Relaxed structures from a DFT study of gaseous WOS2; name: oxodisulfidotungsten

They can include metastable forms and fragments. An ion may have rearranged or come apart. Learned potentials proposed many of the starting structures.

The neutral form of WOS2 (1 O, 2 S and 1 W atoms, singlet), relaxed in ωB97X-D3(BJ):
4
pbc="F F F"
W -0.137 0.469 0.147
O 0.414 0.848 -1.41
S 1.456 -0.389 1.262
S -1.733 -0.928 0.001

The cation of WOS2 (1 O, 2 S and 1 W atoms, charge +1, doublet), relaxed in ωB97X-D3(BJ):
4
pbc="F F F"
W -0.167 0.891 0.044
O 0.392 1.057 -1.508
S 0.845 -0.813 1.094
S -1.07 -1.135 0.371

The anion of WOS2 (1 O, 2 S and 1 W atoms, charge -1, doublet), relaxed in ωB97X-D3(BJ):
4
pbc="F F F"
W 0.021 0.051 -0.07
O 0.392 1.138 -1.353
S 1.576 -0.406 1.387
S -1.989 -0.784 0.036
